Relaxed surfaces of TaNb38O40 (P1)

Miller indices refer to the conventional cell with roughly a = 15.2 Å, b = 15.2 Å, c = 4.2 Å, alpha = 90.0°, beta = 90.0°, gamma = 90.0°. A slab's termination, or an adsorbate's site, needn't be the most stable one. Unless it was free, the lattice is the bulk crystal's, which may come from another functional.

A (2-10) slab (76 Nb, 80 O and 2 Ta atoms), relaxed in r2SCAN with the first 62 atoms held:
158
Lattice="4.2264 0 0 0.107 34.0162 0 0 0 28.7998" pbc="T T F"
Nb 2.135 4.208 11.899
O 2.162 21.196 11.922
Nb 4.272 21.201 11.954
Nb 0.124 2.122 12.128
O 2.24 2.122 12.128
O 4.273 19.101 12.184
Nb 1.854 0.068 12.329
Nb 0.056 17.011 12.445
O 2.167 16.998 12.444
O 4.269 14.913 12.684
Nb 4.274 31.705 12.719
O 2.158 31.944 12.694
O 4.067 33.92 12.694
O 2.177 12.821 12.936
Nb 0.07 12.826 12.968
Nb 2.181 29.846 12.961
O 4.256 10.726 13.221
O 2.178 27.746 13.219
Nb 4.289 27.726 13.216
Nb 0.029 8.635 13.486
O 2.143 8.628 13.483
Nb 2.174 25.656 13.478
O 4.241 6.526 13.744
Nb 4.282 23.541 13.753
O 2.17 23.558 13.756
Nb 0.031 4.418 14.023
O 2.142 4.423 14.007
Nb 2.17 21.462 14.012
O 4.202 2.306 14.268
O 2.168 19.369 14.282
Nb 4.282 19.37 14.274
O 2.021 0.258 14.52
Nb 2.166 17.273 14.531
Ta 4.141 0.282 14.81
Nb 0.061 15.176 14.776
O 2.179 15.179 14.782
O 4.263 32.208 14.798
Nb 2.141 13.078 15.02
O 2.167 30.059 15.071
Nb 4.278 30.101 15.07
Nb 0.046 10.991 15.326
O 2.158 10.984 15.319
O 4.284 28.001 15.316
Nb 2.122 8.883 15.575
O 2.179 25.903 15.573
Nb 4.294 25.907 15.583
O 2.119 6.792 15.838
Nb 4.233 6.789 15.834
O 4.278 23.813 15.846
Nb 2.099 4.703 16.103
O 2.165 21.715 16.111
Nb 4.275 21.721 16.124
O 2.079 2.625 16.429
Nb 4.189 2.623 16.384
O 4.274 19.633 16.37
Nb 2.058 0.513 16.647
Nb 0.067 17.543 16.629
O 2.183 17.535 16.622
O 4.26 15.464 16.838
Nb 4.277 32.414 16.911
O 2.165 32.43 16.956
Nb 0.144 13.358 17.11
O 2.197 1.276 7.544
O 4.282 22.475 7.524
O 2.166 20.518 7.759
Ta 4.278 20.551 7.866
Nb 0.068 1.394 8.028
O 4.278 18.486 8.014
O 2.271 31.266 8.103
O 2.164 16.448 8.292
Nb 2.253 33.414 8.273
Nb 4.277 16.465 8.391
O 0.047 14.364 8.531
Nb 0.138 31.353 8.556
O 2.185 27.147 8.687
O 2.159 12.287 8.787
Nb 2.206 29.272 8.833
Nb 0.051 12.303 8.893
O 0.041 10.208 9.058
Nb 4.302 27.198 9.09
O 2.155 8.125 9.323
Nb 0.04 8.143 9.423
Nb 4.281 22.963 9.379
Nb 2.18 25.135 9.406
O 2.168 23.056 9.464
O 0.045 6.061 9.581
Nb 2.167 20.913 9.759
Nb 0.081 4.039 9.864
O 2.18 3.997 9.856
O 0.024 1.874 9.96
Nb 4.279 18.79 10.058
Nb 0.227 33.755 10.126
O 2.165 18.829 10.168
Nb 2.163 16.717 10.287
O 2.342 33.698 10.314
Nb 0.049 14.621 10.54
O 4.314 31.664 10.572
O 2.163 14.645 10.668
Nb 2.151 12.543 10.786
O 2.194 29.494 10.849
Nb 4.307 29.55 10.767
Nb 0.045 10.455 11.07
O 4.296 27.467 11.117
O 2.157 10.477 11.192
Nb 2.147 8.378 11.319
Nb 4.29 25.322 11.319
O 2.178 25.394 11.397
Nb 0.054 6.286 11.624
O 4.283 23.284 11.646
O 2.163 6.31 11.726
O 2.248 13.315 17.12
Nb 2.166 30.347 17.208
O 4.253 11.244 17.403
O 2.172 28.262 17.39
Nb 4.285 28.245 17.464
O 2.109 9.116 17.679
Nb 2.172 26.19 17.747
Nb 4.22 9.164 17.794
O 4.216 7.059 17.95
O 2.173 24.083 17.868
Nb 4.287 24.096 17.982
O 2.103 4.971 18.217
Nb 2.174 22.002 18.245
Nb 4.218 4.988 18.325
O 2.177 19.878 18.398
O 4.193 2.887 18.482
Nb 0.065 19.867 18.499
O 2.066 0.848 18.716
Nb 4.176 0.79 18.785
O 2.271 15.703 18.793
Nb 2.173 17.771 18.82
O 4.285 32.728 18.92
Nb 0.071 15.589 18.955
Nb 2.035 13.587 19.178
O 2.171 30.618 19.334
Nb 4.284 30.581 19.297
Nb 4.222 11.399 19.431
O 4.285 28.516 19.505
Nb 4.287 26.425 19.647
Nb 2.1 9.383 19.708
O 2.12 11.538 19.791
O 2.173 26.43 19.75
Nb 4.213 7.311 19.973
O 4.286 24.353 20.006
Nb 4.285 22.303 20.128
Nb 2.093 5.169 20.245
O 2.175 22.27 20.245
O 2.104 7.335 20.357
O 0.878 14.512 20.446
Nb 4.195 3.064 20.503
O 0.071 20.239 20.545
Nb 0.086 18.284 20.678
Nb 2.072 0.881 20.797
O 2.196 18.084 20.838
O 2.083 3.133 20.88
Nb 4.289 33.123 20.985
Nb 2.173 31.61 21.177
O 2.177 33.398 22.161

A (2-10) slab (76 Nb, 80 O and 2 Ta atoms), relaxed in r2SCAN with the first 61 atoms held:
158
Lattice="4.2264 0 0 0.107 34.0162 0 0 0 28.3925" pbc="T T F"
Nb 0.067 17.543 11.75
O 2.183 17.535 11.744
Nb 2.058 0.513 11.768
O 4.26 15.464 11.959
Nb 4.277 32.414 12.032
O 2.165 32.43 12.078
Nb 0.144 13.358 12.232
O 2.259 13.367 12.23
Nb 2.162 30.331 12.294
O 4.219 11.252 12.533
Nb 4.293 28.248 12.533
O 2.179 28.246 12.552
O 2.101 9.114 12.795
Nb 4.21 9.149 12.786
Nb 2.153 26.155 12.785
O 4.209 7.056 13.053
O 2.173 24.07 13.071
Nb 4.288 24.061 13.065
O 2.096 4.972 13.324
Nb 4.211 4.972 13.343
Nb 2.15 21.98 13.328
O 4.189 2.876 13.599
Nb 0.069 19.859 13.595
O 2.176 19.892 13.595
Nb 2.146 17.802 13.839
O 2.065 0.774 13.862
Nb 4.176 0.779 13.894
Nb 0.134 15.716 14.067
O 2.25 15.716 14.068
O 4.284 32.695 14.124
Nb 1.865 13.662 14.268
O 2.178 30.592 14.384
Nb 4.293 30.605 14.384
O 2.062 11.522 14.634
O 3.971 13.498 14.634
O 4.28 28.507 14.624
Nb 4.177 11.283 14.659
Nb 2.085 9.424 14.901
O 2.188 26.415 14.876
Nb 4.307 26.42 14.908
O 2.082 7.324 15.159
Nb 4.193 7.304 15.156
O 4.266 24.32 15.161
Nb 2.078 5.234 15.418
O 2.154 22.222 15.422
Nb 4.266 22.229 15.426
O 2.074 3.136 15.696
Nb 4.186 3.118 15.692
O 4.252 20.12 15.684
O 2.153 18.017 15.947
Nb 2.074 1.04 15.952
Nb 4.268 18.012 15.963
O 4.212 15.9 16.208
O 2.179 32.963 16.222
Nb 4.292 32.964 16.214
O 2.032 13.852 16.46
Nb 2.177 30.867 16.471
O 4.167 11.786 16.738
O 2.189 28.773 16.722
Nb 4.298 28.77 16.716
Ta 4.152 13.876 16.75
O 2.167 31.508 6.748
O 2.163 16.918 7.495
Nb 0.055 16.76 7.639
Nb 2.168 33.237 7.743
O 4.281 33.688 7.66
O 4.251 14.791 7.808
Nb 4.281 31.517 7.885
O 2.168 27.739 8
O 2.138 12.762 8.104
Nb 0.06 12.741 8.227
Nb 2.167 29.922 8.158
O 4.237 10.677 8.383
Nb 4.279 27.808 8.411
O 2.113 8.599 8.635
O 2.166 23.543 8.562
Nb 4.224 8.613 8.748
Nb 2.166 25.7 8.655
O 4.213 6.511 8.892
Nb 4.278 23.572 8.937
O 2.088 4.418 9.157
Nb 2.162 21.491 9.213
Nb 4.202 4.449 9.264
O 2.17 19.405 9.287
O 4.188 2.315 9.418
Nb 4.285 19.347 9.446
Nb 2.159 17.279 9.499
O 2.064 0.207 9.616
Ta 4.177 0.317 9.795
Nb 4.266 15.168 9.85
O 2.161 15.188 9.937
O 4.278 32.216 9.972
Nb 2.105 13.051 10.097
O 2.168 29.99 10.229
Nb 4.28 30.117 10.179
Nb 4.25 10.962 10.407
O 4.279 28.005 10.44
O 2.135 10.974 10.506
Nb 2.108 8.86 10.633
Nb 4.283 25.907 10.574
O 2.17 25.914 10.686
Nb 4.218 6.771 10.902
O 2.103 6.785 11.023
O 4.274 23.837 10.952
Nb 2.087 4.682 11.161
O 2.167 21.739 11.228
Nb 4.28 21.73 11.152
Nb 4.191 2.62 11.462
O 4.271 19.65 11.481
O 2.077 2.614 11.569
O 2.072 9.608 17.006
Nb 4.184 9.722 17.101
Nb 2.169 26.701 17.065
O 2.162 24.591 17.191
O 4.189 7.583 17.259
Nb 4.275 24.576 17.288
O 2.077 5.475 17.526
Nb 4.191 5.501 17.62
Nb 2.147 22.517 17.583
O 2.137 20.419 17.702
O 4.187 3.404 17.789
Nb 4.249 20.415 17.817
O 2.074 1.307 18.055
Nb 4.187 1.32 18.142
Nb 2.113 18.355 18.095
O 2.093 16.244 18.273
O 4.293 33.23 18.327
Nb 4.204 16.262 18.362
O 2.181 31.162 18.542
Nb 2.077 14.141 18.643
Nb 4.294 31.129 18.679
O 4.29 29.012 18.837
Nb 2.07 9.878 19.003
O 2.065 11.958 18.996
Nb 4.175 12.048 19.005
Nb 4.288 26.846 19.055
O 2.173 26.911 19.069
Nb 4.188 7.804 19.294
O 4.273 24.838 19.338
Nb 2.073 5.731 19.547
Nb 4.262 22.746 19.481
O 2.148 22.763 19.581
O 2.075 7.862 19.701
Nb 4.189 3.651 19.818
O 4.245 20.699 19.839
Nb 4.238 18.623 19.999
Nb 2.074 1.568 20.07
O 2.117 18.638 20.089
O 2.077 3.702 20.209
O 4.209 16.613 20.379
Nb 4.294 33.509 20.351
Nb 4.175 14.51 20.532
O 2.077 14.534 20.618
Nb 2.18 31.433 20.556
O 2.181 33.578 20.733
O 4.192 12.572 20.845
Nb 4.293 29.434 20.79
O 2.18 29.542 21.251

A (110) slab (38 Nb, 40 O and 1 Ta atoms), relaxed in r2SCAN with the first 32 atoms held:
79
Lattice="4.2264 0 0 -0.0745 21.5451 0 0 0 27.451" pbc="T T F"
Nb 2.043 1.696 11.538
O 4.071 12.475 11.522
O 2.047 3.761 11.966
Nb 4.159 3.767 11.96
Nb 4.085 14.546 11.99
O 1.973 14.594 11.989
Nb 2.026 5.828 12.381
O 4.092 16.62 12.38
O 2.005 7.892 12.82
Nb 4.114 7.895 12.785
O 1.987 18.696 12.785
Nb 4.1 18.688 12.781
Nb 1.989 9.989 13.188
O 4.092 20.761 13.19
O 2.069 1.294 13.604
Nb 4.189 1.284 13.635
O 1.975 12.059 13.648
Nb 4.086 12.071 13.608
O 4.145 3.35 14.044
Nb 1.97 14.14 14.05
O 2.023 5.421 14.449
Nb 4.101 16.211 14.446
Nb 4.137 5.416 14.451
O 1.986 16.206 14.458
O 4.113 7.492 14.856
Nb 1.985 18.274 14.853
O 1.986 9.575 15.263
Nb 4.097 9.566 15.281
O 2.001 20.342 15.261
Nb 4.112 20.35 15.256
Nb 2.039 0.87 15.665
O 4.092 11.646 15.68
O 4.084 13.506 7.556
O 1.974 15.522 7.909
Nb 4.086 15.438 7.976
O 4.089 17.549 8.283
O 1.977 19.572 8.689
Nb 4.092 19.537 8.783
O 4.163 0.087 9.099
Ta 4.088 13.084 9.401
O 2.046 2.12 9.548
O 1.971 12.984 9.495
Nb 4.165 2.104 9.639
Nb 1.975 15.001 9.86
O 4.15 4.179 9.969
Nb 4.089 17.119 10.267
O 2.024 6.233 10.393
O 1.976 17.078 10.398
Nb 4.137 6.208 10.485
Nb 1.977 19.149 10.66
O 4.118 8.299 10.786
Nb 4.091 21.209 11.075
O 1.987 10.341 11.2
Nb 4.098 10.309 11.25
O 1.979 21.174 11.212
Nb 4.165 2.941 16.091
O 1.977 13.709 16.122
O 2.044 2.955 16.227
Nb 4.089 13.672 16.217
Nb 2.019 5.034 16.424
O 4.093 15.744 16.511
Nb 4.118 7.113 16.84
O 1.999 17.838 16.919
Nb 4.108 17.787 16.976
O 2.006 7.032 17.193
Nb 1.991 9.164 17.239
O 4.129 19.857 17.274
O 2.034 0.394 17.745
Nb 4.098 11.217 17.677
Nb 4.07 0.388 17.837
O 1.982 11.139 18.034
Nb 1.975 13.283 18.114
Nb 4.099 15.374 18.522
O 1.979 15.259 18.903
Nb 1.966 17.444 18.9
Nb 4.048 19.618 19.305
O 2.003 19.392 19.535
Nb 1.458 0.067 19.764
O 3.692 0.119 20.074

A (1-10) slab (38 Nb, 40 O and 1 Ta atoms), relaxed in r2SCAN with the first 30 atoms held:
79
Lattice="4.2264 0 0 0.0961 21.5304 0 0 0 25.357" pbc="T T F"
O 4.241 5.777 10.838
Nb 2.152 16.535 10.856
O 2.143 7.853 11.255
Nb 4.255 7.859 11.261
O 2.154 18.595 11.316
Nb 4.267 18.594 11.267
O 4.256 9.926 11.672
Nb 2.154 20.684 11.687
O 2.079 1.226 12.149
Nb 4.189 1.238 12.105
Nb 0.07 11.998 12.097
O 2.177 12.003 12.065
Nb 2.099 3.3 12.498
O 4.269 14.067 12.489
O 2.119 5.366 12.909
Nb 4.233 5.364 12.903
O 2.167 16.122 12.921
Nb 4.282 16.134 12.926
Nb 2.122 7.432 13.321
O 4.273 18.198 13.341
O 2.158 9.507 13.744
Nb 0.046 9.511 13.752
O 2.162 20.269 13.756
Nb 4.272 20.263 13.788
Nb 2.141 11.587 14.123
O 4.189 0.816 14.172
O 2.096 2.89 14.574
Nb 4.211 2.884 14.593
Nb 0.061 13.655 14.557
O 2.179 13.656 14.563
O 2.096 2.523 6.911
O 4.201 0.277 7.647
O 4.265 10.972 7.626
Nb 2.088 0.724 7.774
Nb 4.211 2.426 8.041
O 2.157 12.934 8.003
Nb 4.275 12.891 8.079
Nb 2.104 4.016 8.424
O 2.122 6.199 8.45
O 4.27 14.981 8.417
Nb 4.235 6.131 8.84
O 2.155 16.988 8.864
Nb 4.271 16.95 8.945
O 4.272 19.065 9.235
Nb 2.132 8.164 9.288
Nb 4.268 10.389 9.435
O 2.154 10.26 9.509
O 2.166 21.15 9.574
Ta 4.278 21.016 9.733
Nb 2.153 12.396 9.938
O 4.196 1.597 10.073
Nb 4.217 3.689 10.427
Nb 4.272 14.522 10.406
O 2.106 3.812 10.477
O 2.159 14.452 10.508
O 4.225 4.96 14.993
Nb 2.163 15.71 15.031
O 2.127 6.984 15.361
O 2.167 17.815 15.355
Nb 4.282 17.796 15.445
Nb 4.24 7.01 15.498
O 4.251 9.113 15.822
Nb 2.167 19.857 15.951
O 2.155 11.203 16.146
Nb 4.195 0.397 16.178
Nb 4.274 11.256 16.163
O 2.079 0.427 16.333
Nb 2.098 2.496 16.554
O 4.277 13.232 16.603
Nb 4.283 15.26 16.891
Nb 4.225 4.519 16.989
O 2.168 15.282 17.002
O 2.113 4.456 17.34
Nb 2.121 6.592 17.355
O 4.28 17.271 17.452
Nb 4.241 8.567 17.739
Nb 4.282 19.216 17.774
O 2.169 19.356 17.925
O 2.132 8.429 18.191

A (120) slab (76 Nb, 80 O and 2 Ta atoms), relaxed in r2SCAN with the first 55 atoms held:
158
Lattice="4.2264 0 0 -0.1598 34.092 0 0 0 28.3125" pbc="T T F"
O 4.105 8.682 12.011
O 1.92 25.723 12
Nb 4.029 25.714 11.965
Nb 0.027 6.541 12.199
O 2.144 6.542 12.199
Nb 1.941 23.626 12.235
O 4.153 4.434 12.455
O 1.962 21.533 12.494
Nb 4.074 21.537 12.487
O 2.072 2.378 12.744
Nb 4.18 2.372 12.746
Nb 1.957 19.439 12.74
O 4.162 0.281 13.014
O 1.973 17.344 13.009
Nb 4.083 17.357 13.002
Nb 1.978 15.246 13.265
O 1.901 32.301 13.278
Nb 4.016 32.283 13.277
O 1.969 13.157 13.535
Nb 4.08 13.189 13.53
O 4.006 30.188 13.528
Nb 1.962 11.063 13.8
O 1.901 28.091 13.786
Nb 4.012 28.088 13.806
Ta 4.045 9.227 14.035
O 1.925 8.937 14.059
O 4.028 25.986 14.058
Nb 1.758 6.746 14.253
O 1.938 23.893 14.325
Nb 4.052 23.888 14.329
O 3.864 7.111 14.416
Nb 0.037 4.71 14.561
O 2.153 4.708 14.552
O 4.06 21.799 14.595
Nb 2.034 2.62 14.845
O 1.984 19.71 14.827
Nb 4.103 19.711 14.86
O 2.07 0.536 15.106
Nb 4.189 0.568 15.101
O 4.082 17.607 15.09
O 1.976 15.519 15.358
Nb 4.089 15.512 15.357
Nb 1.876 32.538 15.369
O 4.081 13.423 15.63
O 1.901 30.448 15.625
Nb 4.017 30.458 15.621
Nb 4.074 11.331 15.915
O 1.962 11.376 15.898
Nb 1.896 28.353 15.875
O 4.06 9.219 16.124
O 1.914 26.26 16.142
Nb 4.03 26.28 16.141
O 1.955 7.116 16.392
Nb 1.917 24.161 16.414
Nb 4.07 7.14 16.631
O 1.933 24.784 6.704
O 2.005 10.161 7.462
O 4.042 26.935 7.537
Nb 4.116 10.004 7.624
Nb 1.93 26.529 7.696
O 4.126 8.043 7.833
Nb 4.051 24.789 7.837
O 1.953 21.007 7.943
O 2.039 6.016 8.07
Nb 1.941 23.189 8.105
Nb 4.18 5.979 8.197
O 4.164 3.918 8.309
Nb 4.065 21.087 8.362
O 1.971 16.817 8.501
O 2.056 1.841 8.585
Nb 1.96 18.975 8.606
Nb 4.172 1.842 8.692
O 4.009 33.849 8.846
Nb 4.083 16.845 8.88
Nb 1.976 14.765 9.149
O 1.902 31.764 9.109
O 1.989 12.676 9.202
Nb 4.014 31.776 9.213
Nb 4.104 12.641 9.371
O 4.019 29.675 9.357
Nb 1.997 10.54 9.468
O 1.914 27.542 9.537
Nb 4.026 27.623 9.694
O 2.024 8.437 9.933
Nb 4.141 8.438 9.87
O 4.04 25.466 9.919
Nb 2.011 6.294 10.067
Nb 4.055 23.39 10.126
O 1.943 23.271 10.175
Nb 4.164 4.203 10.328
O 2.057 4.205 10.443
O 4.065 21.278 10.395
Nb 4.078 19.183 10.522
Nb 2.048 2.094 10.584
O 1.965 19.195 10.637
Nb 4.173 0.022 10.857
O 4.081 17.11 10.894
O 2.059 0.022 10.979
Nb 4.087 15.001 11.097
Nb 1.902 32.006 11.114
O 1.974 15.02 11.162
O 4.091 12.91 11.416
Nb 4.018 29.941 11.381
O 1.904 29.923 11.491
Nb 4.088 10.8 11.669
O 1.979 10.857 11.651
Nb 1.912 27.812 11.658
O 4.111 5.01 16.67
Nb 4.064 22.023 16.705
O 1.95 22.077 16.705
O 2.061 2.897 16.929
Nb 4.173 2.976 17.013
Nb 1.955 19.991 17.03
O 1.969 17.88 17.136
O 4.153 0.822 17.202
Nb 4.081 17.863 17.23
Nb 1.968 15.805 17.528
O 1.893 32.812 17.47
Nb 4.005 32.83 17.567
O 1.969 13.708 17.657
O 4.005 30.729 17.722
Nb 4.083 13.719 17.775
O 1.905 28.64 17.98
Nb 1.965 11.637 18.05
Nb 4.018 28.645 18.073
O 1.968 9.514 18.181
Nb 4.082 9.548 18.269
O 4.025 26.54 18.258
Nb 1.983 7.406 18.543
O 1.926 24.482 18.479
Nb 4.039 24.45 18.611
O 4.05 22.313 18.815
Nb 2.029 3.14 18.925
O 1.993 5.223 18.898
Nb 4.105 5.323 18.934
Nb 4.073 20.115 19.029
O 1.957 20.182 19.036
Nb 4.159 1.063 19.225
O 4.076 18.113 19.282
Nb 4.081 16.018 19.432
O 1.967 16.047 19.527
Nb 1.891 33.073 19.49
O 2.052 1.118 19.616
Nb 4.011 30.98 19.748
O 4.081 13.976 19.795
Nb 4.083 11.881 19.941
O 1.969 11.908 20.043
Nb 1.905 28.893 19.999
O 1.897 31.028 20.137
O 4.083 9.866 20.288
Nb 4.027 26.834 20.284
Nb 4.081 7.752 20.442
O 1.977 7.787 20.523
Nb 1.922 24.744 20.489
Ta 4.04 22.745 20.725
O 1.914 26.881 20.665
O 4.103 5.817 20.783
O 1.931 22.796 21.14
